Relaxed structures from a DFT study of an O vacancy near the interface of amorphous HfO2 on amorphous InGaZn4O7

They can include metastable forms and reference structures, such as a clean host or a free molecule. Learned potentials proposed many of the starting structures, and made any amorphous part.

A reaction's end (Ga11HHf40In11O156Zn44, charge +1), relaxed in r2SCAN:
263
Lattice="11 0 0 0 11 0 0 0 26.5684" pbc="T T T"
O 4.419 8.642 0.052
O 2.973 6.486 0.608
O 10.958 7.152 0.572
In 1.451 2.603 0.832
O 6.771 9 0.901
O 9.706 9.52 0.927
Zn 0.094 10.86 1.021
Zn 7.303 7.134 1.101
O 1.88 10.031 1.174
O 6.148 5.571 1.313
Zn 2.862 8.408 1.328
O 5.179 0.016 1.487
Zn 5.857 1.847 1.465
O 1.297 4.554 1.471
In 7.965 10.548 1.593
Zn 4.372 5.973 1.943
Zn 3.304 0.109 2.026
O 10.805 1.631 1.993
Zn 10.123 7.924 2.203
O 7.733 1.483 2.29
O 2.573 1.875 2.452
Zn 5.513 9.204 2.463
O 5.297 3.297 2.596
O 8.824 4.153 2.662
Zn 6.85 4.384 2.714
Ga 9.237 2.393 2.754
O 8.365 7.264 2.787
O 4.228 7.835 2.765
Zn 1.412 5.21 3.245
O 3.393 5.473 3.628
O 7.007 9.984 3.588
Zn 0.912 1.848 3.687
O 0.022 6.498 3.674
In 3.653 3.222 3.77
O 3.916 10.554 3.892
O 10.194 9.164 3.954
In 8.959 5.703 4.13
Zn 5.691 0.217 4.402
O 1.637 3.533 4.431
Zn 8.115 8.639 4.406
O 9.865 1.872 4.486
Ga 3.658 7.158 4.458
O 2.124 8.318 4.484
O 7.002 4.869 4.642
Zn 10.026 10.941 4.71
Ga 0.344 7.929 4.8
O 1.2 0.307 5.029
O 4.934 2.039 5.054
Ga 2.651 10.027 5.056
Zn 6.269 3.352 5.494
O 8.179 7.191 5.676
O 4.979 7.411 5.695
Zn 0.895 4.624 5.936
O 9.917 4.911 5.862
Zn 9.432 3.019 6.094
Zn 6.429 6.134 6.116
O 8.858 10.482 6.185
O 5.92 10.823 6.388
O 2.157 5.966 6.457
Ga 1.127 1.315 6.608
O 10.995 7.906 6.596
Zn 4.612 1.294 6.823
O 7.655 2.405 6.773
Zn 5.23 8.991 6.81
O 3.18 9.507 6.753
O 0.314 2.902 6.915
O 5.279 4.493 6.901
Ga 7.569 0.495 6.998
In 9.364 6.524 7.323
O 2.778 1.163 7.405
Zn 10.088 9.526 7.358
Zn 3.605 5.202 7.477
O 0.273 0.101 7.733
Zn 1.814 7.486 7.67
O 7.549 5.503 8.01
Ga 2.531 10.4 8.312
In 6.518 3.632 8.449
O 6.289 8.264 8.4
O 5.159 2.012 8.568
Zn 0.622 3.816 8.683
O 10.612 5.481 8.686
O 9.305 8.347 8.75
O 7.543 0.241 8.81
O 3.456 6.787 8.882
O 1.504 8.945 8.95
O 2.568 4.018 8.961
Zn 3.267 2.221 9.305
O 4.191 10.193 9.262
Zn 4.528 8.296 9.43
Ga 0.219 0.819 9.454
In 6.671 6.462 9.654
Zn 5.585 0.531 9.754
O 10.717 2.511 9.799
In 7.609 9.346 9.829
O 2.023 0.635 9.877
O 5.336 4.866 10.096
In 10.815 8.827 10.288
O 9.951 10.847 10.314
O 7.351 3.06 10.438
Ga 10.222 5.787 10.424
Zn 8.211 1.279 10.478
In 3.254 5.408 10.458
O 8.382 6.07 10.892
O 5.889 8.055 10.942
O 0.489 6.959 11.021
O 4.134 2.014 11.183
O 6.785 10.962 11.203
In 3.091 10.292 11.292
Zn 5.578 3.344 11.407
O 8.862 8.833 11.5
Zn 8.382 4.199 11.646
Zn 10.767 2.539 11.747
O 10.38 4.452 11.701
O 1.105 9.575 11.92
O 2.247 4.502 12.117
Zn 1.97 7.809 12.086
O 3.666 6.733 12.176
Zn 9.451 10.562 12.245
O 9.111 1.548 12.35
Zn 2.652 2.577 12.256
Zn 8.315 7.326 12.541
H 4.366 0.941 12.554
Ga 5.096 7.825 12.634
O 1.035 1.716 12.952
Zn 0.532 5.39 13.026
Zn 6.488 10.956 13.096
O 5.219 4.017 13.233
O 4.565 0.568 13.447
O 6.575 7.006 13.443
O 8.281 4.143 13.589
Zn 3.514 5.048 13.574
Zn 0.997 10.793 13.637
O 1.36 7.076 13.759
O 9.58 6.652 13.872
O 10.169 9.972 13.938
O 6.761 1.75 13.999
Ga 8.483 2.33 13.961
Zn 6.573 5.089 14.024
O 3.092 2.844 14.259
Zn 10.741 8.125 14.312
O 7.199 9.645 14.318
O 4.562 8.368 14.443
O 0.005 4.218 14.617
Hf 5.007 2.356 14.791
O 2.214 9.746 14.794
Hf 1.226 2.634 14.974
Zn 4.098 10.288 14.959
O 9.486 1.566 15.294
Hf 9.356 5.238 15.327
Hf 2.576 7.698 15.315
O 3.155 5.74 15.382
Hf 6.617 7.891 15.512
Hf 8.803 10.344 15.461
O 1.049 0.832 15.612
O 7.351 5.929 15.643
O 4.77 0.784 16.103
O 5.175 3.86 16.085
O 0.717 7.936 16.128
O 8.512 8.368 16.141
O 8.241 3.77 16.242
O 7.582 0.53 16.568
O 1.958 3.317 16.743
O 10.321 9.976 16.698
O 5.41 6.657 16.943
O 5.874 9.187 16.927
Hf 1.381 10.266 16.87
O 3.034 8.832 17.018
O 9.867 6.023 17.088
Hf 3.431 4.716 17.169
Hf 8.799 2.11 17.29
Hf 6.69 4.785 17.409
Hf 10.222 7.992 17.529
Hf 5.9 0.14 17.708
O 2.016 0.69 18.087
O 10.325 3.528 18.076
Hf 4.521 7.982 18.151
O 10.236 1.034 18.318
O 3.003 6.337 18.302
O 7.316 2.969 18.384
Hf 0.985 2.31 18.498
O 4.949 4.377 18.518
O 0.579 9.276 18.632
O 7.756 5.918 18.744
O 8.86 8.709 18.931
O 7.548 0.387 19.026
O 4.774 9.931 18.966
O 2.375 3.878 19.144
O 5.13 1.554 19.198
Hf 9.645 5.148 19.184
O 0.227 6.737 19.207
Hf 9.373 10.664 19.617
O 5.665 7.465 19.805
Hf 4.237 3.291 20.087
Hf 1.843 5.708 20.096
Hf 7.713 7.707 20.271
Hf 7.27 2.083 20.384
O 8.718 3.707 20.426
O 0.719 2.038 20.493
Hf 1.168 8.894 20.456
Hf 4.423 0.04 20.573
O 0.017 4.692 20.737
O 2.757 7.591 20.657
O 2.467 10.397 20.658
O 9.047 1.204 20.865
O 9.024 6.435 20.95
O 10.913 10.41 21.05
O 5.928 3.503 21.108
O 3.413 1.741 21.212
O 3.548 4.985 21.209
O 8.385 9.572 21.281
O 6.219 0.573 21.431
Hf 10.122 2.809 21.559
Hf 4.736 7.422 21.666
Hf 1.647 0.824 21.912
O 4.785 9.484 21.864
O 0.004 8.004 22.049
O 6.771 8.002 22.132
O 1.42 5.941 22.327
Hf 10.217 5.953 22.514
O 5.758 5.931 22.628
O 7.814 2.568 22.663
Hf 6.683 10.055 22.677
O 1.69 3.158 22.868
Hf 9.982 9.909 22.89
O 10.857 1.188 22.95
Hf 6.54 4.117 23.006
Hf 2.895 4.609 23.131
O 1.555 9.758 23.059
O 10.316 3.992 23.215
O 3.62 7.413 23.365
O 8.29 5.517 23.46
Hf 1.583 7.72 23.468
O 8.342 10.922 23.546
O 4.616 3.512 23.625
O 2.395 0.983 23.848
O 8.908 8.283 23.767
Hf 7.15 7.126 24.094
O 5.75 0.65 24.235
Hf 0.521 2.485 24.514
O 10.978 6.757 24.494
O 6.142 8.948 24.466
Hf 7.765 1.528 24.638
O 2.462 5.72 24.792
O 10.759 9.768 24.833
Hf 4.085 1.912 24.871
Zn 9.143 4.173 24.918
O 7.193 3.602 24.986
O 9.549 2.138 25.112
Hf 1.857 10.442 25.121
O 5.644 6.135 25.231
O 2.125 8.4 25.307
Hf 3.948 7.161 25.433
O 2.401 2.994 25.538
Hf 9.866 8.145 25.673
O 3.705 0.074 25.792
O 10.994 4.146 25.751
O 8.196 7.063 25.919
Hf 5.602 10.221 26.028
O 0.819 0.969 26.061
O 7.336 0.389 26.287
Zn 5.929 4.426 26.274
O 5.107 2.647 26.401
Hf 1.105 5.704 26.379

A reaction's end (Ga11HHf40In11O156Zn44, charge +1), relaxed in r2SCAN:
263
Lattice="11 0 0 0 11 0 0 0 26.5684" pbc="T T T"
O 4.365 8.607 0.129
O 10.913 7.122 0.554
O 2.922 6.476 0.656
In 1.522 2.49 0.844
O 6.751 8.97 0.921
O 9.707 9.506 0.865
Zn 0.171 10.776 1.049
Zn 7.325 7.112 1.123
O 6.171 5.542 1.316
Zn 5.902 1.784 1.429
O 1.305 4.451 1.468
Zn 2.849 8.363 1.472
O 5.163 10.971 1.538
O 1.839 9.947 1.571
In 7.978 10.507 1.588
O 10.89 1.565 2.008
Zn 4.419 6.01 1.955
Zn 3.328 0.03 2.189
Zn 10.165 7.938 2.186
O 7.814 1.433 2.315
O 2.656 1.841 2.473
Zn 5.535 9.135 2.542
O 5.438 3.218 2.606
O 8.931 4.112 2.644
Zn 6.954 4.356 2.682
Ga 9.326 2.346 2.758
O 8.427 7.239 2.777
O 4.238 7.783 2.863
Zn 1.481 5.144 3.22
O 3.463 5.389 3.586
O 0.131 6.49 3.632
O 7.066 9.938 3.59
Zn 1.003 1.806 3.716
In 3.761 3.196 3.743
O 10.266 9.152 3.913
O 4.03 10.54 4.026
In 9.082 5.68 4.106
Zn 5.822 0.243 4.383
O 1.74 3.493 4.427
Zn 8.22 8.644 4.437
O 9.976 1.851 4.5
O 7.14 4.839 4.613
Ga 3.63 7.006 4.593
O 2.21 8.325 4.564
Zn 10.15 10.917 4.728
Ga 0.424 7.933 4.753
O 5.043 2.035 5.047
O 1.297 0.269 5.095
Ga 2.761 9.996 5.172
Zn 6.404 3.323 5.454
O 8.326 7.16 5.659
O 5.092 7.338 5.658
O 10.092 4.921 5.846
Zn 1.079 4.642 5.906
Zn 9.59 3.033 6.099
Zn 6.575 6.11 6.073
O 2.42 6.044 6.222
O 8.95 10.375 6.151
O 6.051 10.83 6.382
O 0.139 7.9 6.565
Zn 5.433 8.959 6.64
Ga 1.219 1.306 6.658
O 7.802 2.374 6.749
Zn 4.701 1.27 6.785
O 0.487 2.949 6.917
O 5.411 4.459 6.863
O 3.325 9.441 6.88
Ga 7.726 0.463 6.972
In 9.534 6.527 7.31
O 2.886 1.08 7.422
Zn 3.755 5.233 7.414
Zn 10.26 9.523 7.386
Zn 2.024 7.619 7.521
O 0.183 0.237 7.748
O 7.728 5.421 7.922
O 6.44 8.273 8.204
In 6.635 3.573 8.395
O 5.259 1.963 8.537
Ga 2.695 10.397 8.474
Zn 0.7 3.844 8.702
O 10.77 5.545 8.733
O 3.543 6.833 8.749
O 7.714 0.225 8.8
O 9.465 8.332 8.755
O 2.673 4.067 8.852
O 1.511 9.012 8.865
Zn 4.716 8.29 9.231
Zn 3.351 2.272 9.25
Ga 0.31 0.868 9.487
In 6.832 6.373 9.515
Zn 5.772 0.478 9.646
O 4.259 10.16 9.572
O 10.793 2.558 9.825
In 7.77 9.288 9.757
O 2.118 0.683 9.879
O 5.409 4.843 9.99
In -0.001 8.891 10.345
O 7.409 3.068 10.407
In 3.338 5.464 10.357
O 10.158 10.833 10.421
Zn 8.232 1.283 10.519
Ga 10.345 5.871 10.47
O 6.181 7.971 10.67
O 8.481 6.081 10.863
O 4.11 2.007 11.121
O 0.583 7.062 11.133
O 6.85 10.914 11.182
Zn 5.611 3.312 11.338
O 8.966 8.831 11.488
Zn 8.472 4.223 11.607
In 3.435 10.793 11.558
O 10.47 4.508 11.729
Zn 10.806 2.577 11.774
O 2.318 4.568 12.024
O 3.81 6.816 11.995
O 1.638 9.719 11.991
Zn 2.15 7.872 12.228
Ga 5.216 8.131 12.232
O 9.128 1.577 12.323
Zn 2.712 2.666 12.286
Zn 9.383 10.58 12.26
Zn 8.298 7.362 12.524
O 1.078 1.72 12.944
O 5.203 4.015 13.135
Zn 0.627 5.442 13.064
Zn 6.219 10.833 13.051
Zn 3.615 5.239 13.391
O 6.466 7.155 13.369
O 4.294 0.402 13.457
O 8.234 4.137 13.535
Zn 1.043 10.764 13.708
O 6.657 1.682 13.838
O 1.444 7.097 13.849
Ga 8.371 2.314 13.904
Zn 6.525 5.178 13.86
O 9.554 6.69 13.869
O 10.199 9.96 13.902
H 4.277 8.459 13.986
O 3.043 2.874 14.277
Zn 10.794 8.116 14.314
O 7.179 9.67 14.305
O 10.98 4.248 14.608
Hf 4.939 2.316 14.68
Hf 1.171 2.639 14.941
O 4.404 8.378 14.955
O 2.059 9.64 15.022
Zn 3.849 10.423 15.135
O 9.413 1.566 15.23
O 3.198 5.675 15.198
Hf 9.303 5.246 15.287
Hf 8.777 10.376 15.402
O 7.294 5.927 15.507
Hf 6.6 7.911 15.479
O 1.017 0.849 15.626
Hf 2.449 7.555 15.726
O 5.16 3.833 16.004
O 4.715 0.891 16.15
O 8.454 8.383 16.138
O 8.18 3.772 16.193
O 0.548 7.781 16.213
O 7.538 0.551 16.52
O 1.859 3.345 16.74
O 10.249 9.957 16.678
O 5.868 9.257 16.941
Hf 3.398 4.679 16.953
O 5.566 6.732 16.977
Hf 1.276 10.346 16.993
O 9.676 6.014 17.104
Hf 8.718 2.128 17.267
Hf 6.624 4.838 17.33
O 2.921 9.044 17.256
Hf 10.045 7.995 17.533
O 2.974 6.551 17.593
Hf 5.877 0.201 17.693
O 10.208 3.556 18.103
Hf 4.553 8.093 18.093
O 1.94 0.801 18.152
O 10.186 1.05 18.285
O 7.238 3.007 18.345
O 4.822 4.462 18.436
Hf 0.891 2.41 18.523
O 0.343 9.325 18.729
O 7.643 5.925 18.783
O 8.691 8.739 18.931
O 7.527 0.445 18.979
O 4.814 9.993 19.003
O 5.11 1.617 19.217
O 2.234 4.01 19.179
Hf 9.505 5.162 19.201
O 0.14 6.667 19.21
Hf 9.341 10.666 19.593
O 5.533 7.476 19.804
Hf 4.162 3.38 20.039
Hf 7.173 2.091 20.335
Hf 1.601 5.65 20.288
Hf 7.591 7.715 20.276
O 8.588 3.702 20.437
O 0.567 2.114 20.518
Hf 1.12 8.921 20.494
Hf 4.349 0.099 20.564
O 2.642 7.517 20.584
O 2.392 10.445 20.608
O 10.83 4.71 20.846
O 8.947 1.187 20.864
O 8.905 6.462 20.978
O 3.291 1.823 21.102
O 5.842 3.52 21.102
O 10.839 10.44 21.08
O 3.455 4.991 21.256
O 8.299 9.571 21.293
O 6.137 0.596 21.445
Hf 9.941 2.801 21.626
Hf 4.623 7.418 21.665
Hf 1.557 0.89 21.853
O 4.669 9.5 21.858
O 10.936 7.979 22.035
O 6.647 8.019 22.143
O 1.319 5.897 22.393
O 5.679 5.926 22.629
Hf 10.062 5.97 22.578
O 7.781 2.572 22.684
Hf 6.554 10.067 22.692
O 1.619 3.156 22.912
Hf 9.849 9.883 22.851
O 10.806 1.182 22.994
Hf 6.47 4.11 22.997
O 1.571 9.688 22.959
Hf 2.848 4.59 23.187
O 10.209 3.986 23.28
O 3.514 7.343 23.364
O 8.174 5.497 23.47
Hf 1.483 7.696 23.492
O 4.562 3.486 23.642
O 8.245 10.887 23.583
O 2.474 0.934 23.716
O 8.834 8.215 23.734
Hf 7.035 7.119 24.097
O 5.684 0.625 24.243
Hf 0.422 2.501 24.548
O 10.897 6.729 24.506
O 6.039 8.934 24.495
Hf 7.693 1.51 24.668
O 10.742 9.68 24.73
Hf 4.049 1.865 24.868
O 2.39 5.693 24.853
Hf 1.822 10.44 24.942
O 7.12 3.582 25
Zn 9.049 4.157 24.978
O 9.473 2.097 25.167
O 5.548 6.119 25.245
O 2.102 8.437 25.294
O 2.331 2.941 25.517
Hf 3.857 7.162 25.474
Hf 9.806 8.117 25.661
O 3.616 0.029 25.803
O 10.899 4.134 25.784
O 8.133 7.04 25.901
O 0.81 0.882 26.019
Hf 5.52 10.182 26.093
O 7.238 0.404 26.333
Zn 5.858 4.405 26.291
O 5.039 2.617 26.415
Hf 1.052 5.642 26.436

A reaction's end (Ga11HHf40In11O156Zn44, charge +1), relaxed in r2SCAN:
263
Lattice="11 0 0 0 11 0 0 0 26.5684" pbc="T T T"
O 4.408 8.602 0.112
O 10.948 7.109 0.531
O 2.967 6.46 0.647
In 1.493 2.52 0.85
O 6.769 8.982 0.941
O 9.732 9.493 0.871
Zn 7.324 7.123 1.11
Zn 0.165 10.792 1.062
O 6.181 5.554 1.3
O 1.9 9.975 1.397
Zn 5.894 1.813 1.456
O 1.286 4.48 1.479
Zn 2.898 8.367 1.452
O 5.184 10.994 1.497
In 8.002 10.523 1.578
O 10.861 1.585 2.006
Zn 4.433 6 1.98
Zn 3.342 0.074 2.136
Zn 10.175 7.916 2.169
O 7.801 1.465 2.26
O 2.636 1.863 2.48
Zn 5.534 9.187 2.547
O 5.375 3.274 2.573
Ga 9.296 2.38 2.749
O 8.888 4.143 2.665
Zn 6.912 4.38 2.707
O 8.423 7.263 2.77
O 4.263 7.799 2.87
Zn 1.473 5.186 3.229
O 3.452 5.428 3.616
O 0.109 6.535 3.618
O 7.07 9.997 3.598
Zn 0.975 1.847 3.701
In 3.736 3.22 3.769
O 10.237 9.201 3.928
O 4.045 10.566 3.98
In 9.045 5.715 4.115
Zn 5.82 0.255 4.445
Zn 8.187 8.642 4.371
O 9.935 1.893 4.493
O 1.708 3.526 4.454
O 2.202 8.375 4.536
O 7.082 4.915 4.629
Ga 3.634 7.06 4.607
Ga 0.414 7.977 4.741
Zn 10.082 10.963 4.724
O 5.058 2.068 5.044
O 1.299 0.327 5.057
Ga 2.758 10.053 5.125
Zn 6.376 3.397 5.501
O 8.276 7.226 5.66
O 5.049 7.434 5.746
Zn 1.043 4.7 5.921
O 10.05 4.976 5.857
Zn 9.548 3.083 6.078
Zn 6.518 6.179 6.111
O 2.386 6.109 6.234
O 8.951 10.516 6.242
O 6.039 10.885 6.478
Ga 1.233 1.392 6.592
O 0.132 7.921 6.553
Zn 4.713 1.378 6.808
O 7.77 2.492 6.787
Zn 5.351 9.021 6.812
O 0.42 2.981 6.935
O 5.314 4.519 6.874
O 3.286 9.543 6.86
Ga 7.7 0.601 7.009
In 9.446 6.571 7.312
Zn 10.302 9.557 7.3
O 2.884 1.209 7.409
Zn 3.684 5.319 7.467
Zn 2.014 7.683 7.504
O 0.319 0.212 7.704
O 7.54 5.675 8.016
Ga 2.622 10.521 8.406
In 6.548 3.782 8.453
O 6.313 8.474 8.544
O 5.23 2.096 8.568
Zn 0.538 3.849 8.716
O 10.594 5.524 8.749
O 9.534 8.379 8.709
O 3.467 6.898 8.839
O 7.704 0.427 8.891
O 2.501 4.147 8.904
O 1.576 9.056 8.89
Zn 3.313 2.404 9.195
Ga 0.224 0.888 9.415
Zn 4.473 8.419 9.502
Zn 5.748 0.583 9.617
In 7.949 9.431 9.629
O 4.138 10.339 9.596
In 6.632 6.609 9.706
O 10.439 2.499 9.78
O 2.001 0.866 9.852
O 5.288 4.98 10.107
Zn 8.546 1.697 10.204
In 0.048 8.896 10.298
O 10.115 10.786 10.337
In 3.184 5.508 10.429
O 7.307 3.186 10.455
Ga 10.203 5.913 10.468
O 8.358 6.181 10.925
O 4.018 2.139 11.109
O 0.514 7.048 11.113
O 5.669 8.21 11.112
H 6.105 9.722 11.197
O 6.503 10.652 11.209
Zn 5.516 3.42 11.39
In 3.253 0.045 11.458
O 8.854 8.871 11.472
Zn 8.319 4.342 11.685
O 10.333 4.51 11.698
Zn 10.712 2.608 11.787
O 1.629 9.744 11.938
O 2.15 4.587 12.113
O 9.012 1.545 12.246
Zn 2.581 2.716 12.249
O 3.621 6.722 12.225
Zn 2.039 7.891 12.21
Zn 9.349 10.605 12.201
Zn 8.302 7.413 12.586
Ga 5.075 7.701 12.772
O 0.99 1.712 12.904
Zn 0.476 5.438 13.062
O 5.126 4.012 13.235
Zn 6.264 10.898 13.172
O 4.31 0.257 13.29
O 6.585 6.926 13.486
O 8.215 4.1 13.608
Zn 3.448 5.078 13.567
Zn 0.997 10.757 13.674
O 1.338 7.106 13.818
O 10.166 9.925 13.844
O 6.614 1.7 13.881
Ga 8.357 2.272 13.884
O 9.546 6.623 13.902
Zn 6.505 5.01 14.079
O 2.998 2.804 14.239
O 7.152 9.572 14.271
Zn 10.705 8.098 14.377
O 4.5 8.268 14.515
O 10.942 4.195 14.617
Hf 4.88 2.287 14.738
O 2.14 9.659 14.905
Zn 4.02 10.233 14.942
Hf 1.139 2.598 14.957
O 9.381 1.492 15.197
Hf 9.304 5.194 15.359
O 3.083 5.668 15.394
Hf 8.754 10.31 15.371
Hf 2.514 7.629 15.45
Hf 6.56 7.825 15.55
O 0.979 0.783 15.569
O 7.303 5.866 15.687
O 5.122 3.755 16.046
O 4.723 0.739 16.074
O 8.456 8.323 16.119
O 8.204 3.701 16.24
O 0.653 7.838 16.207
O 7.521 0.464 16.502
O 10.265 9.917 16.595
O 1.881 3.264 16.722
O 5.809 9.141 16.922
Hf 1.306 10.251 16.895
O 5.349 6.612 16.952
O 9.813 5.985 17.133
O 2.936 8.803 17.145
Hf 3.378 4.633 17.159
Hf 8.728 2.027 17.274
Hf 6.646 4.713 17.423
Hf 10.11 7.981 17.521
Hf 5.863 0.1 17.689
O 1.978 0.687 18.056
O 10.262 3.482 18.075
Hf 4.477 7.935 18.186
O 10.211 0.982 18.256
O 2.951 6.271 18.256
O 7.27 2.909 18.375
Hf 0.931 2.293 18.494
O 4.901 4.302 18.497
O 0.346 9.365 18.662
O 7.695 5.833 18.751
O 8.731 8.683 18.899
O 7.559 0.376 18.958
O 4.79 9.879 18.974
O 2.341 3.831 19.125
O 5.094 1.498 19.185
Hf 9.591 5.104 19.196
O 0.242 6.81 19.265
Hf 9.384 10.604 19.586
O 5.64 7.418 19.816
Hf 4.201 3.236 20.09
Hf 1.825 5.673 20.083
Hf 7.67 7.692 20.305
Hf 7.243 2.021 20.371
O 8.681 3.663 20.413
Hf 1.101 8.801 20.407
O 0.685 1.997 20.487
O 2.76 7.563 20.586
O 2.417 10.328 20.561
Hf 4.375 10.982 20.558
O 10.994 4.658 20.709
O 9.033 1.15 20.832
O 9.001 6.41 20.935
O 5.898 3.443 21.097
O 10.902 10.365 21.058
O 3.362 1.681 21.19
O 3.535 4.962 21.175
O 8.373 9.526 21.264
O 6.189 0.515 21.402
Hf 10.085 2.76 21.557
Hf 4.699 7.394 21.669
Hf 1.609 0.729 21.868
O 4.713 9.458 21.89
O 10.975 7.995 22.046
O 6.716 8.004 22.152
O 1.403 5.94 22.3
Hf 10.203 5.918 22.505
O 7.808 2.526 22.64
O 5.749 5.892 22.598
Hf 6.598 10.052 22.728
O 10.852 1.167 22.931
O 1.706 3.219 22.923
Hf 9.903 9.872 22.854
Hf 6.537 4.083 22.985
O 1.652 9.722 23.006
Hf 2.923 4.652 23.135
O 10.293 3.961 23.19
O 8.27 5.495 23.445
O 3.575 7.29 23.352
Hf 1.547 7.706 23.468
O 8.298 10.897 23.535
O 4.614 3.488 23.619
O 2.374 0.987 23.799
O 8.855 8.264 23.759
Hf 7.112 7.091 24.098
O 5.737 0.594 24.205
Hf 0.54 2.456 24.504
O 10.946 6.725 24.456
O 6.075 8.899 24.496
Hf 7.754 1.505 24.65
O 10.788 9.684 24.737
O 2.439 5.68 24.835
Hf 4.08 1.886 24.856
Zn 9.146 4.137 24.904
O 7.195 3.578 24.966
Hf 1.862 10.424 25.035
O 9.55 2.094 25.086
O 5.605 6.097 25.22
O 2.146 8.397 25.287
Hf 3.914 7.142 25.47
O 2.41 2.926 25.574
Hf 9.852 8.111 25.646
O 10.991 4.107 25.727
O 3.686 0.03 25.762
O 8.177 7.038 25.906
O 0.826 0.89 26.046
Hf 5.574 10.178 26.075
O 7.321 0.351 26.279
Zn 5.927 4.399 26.275
O 5.139 2.594 26.368
Hf 1.101 5.638 26.413
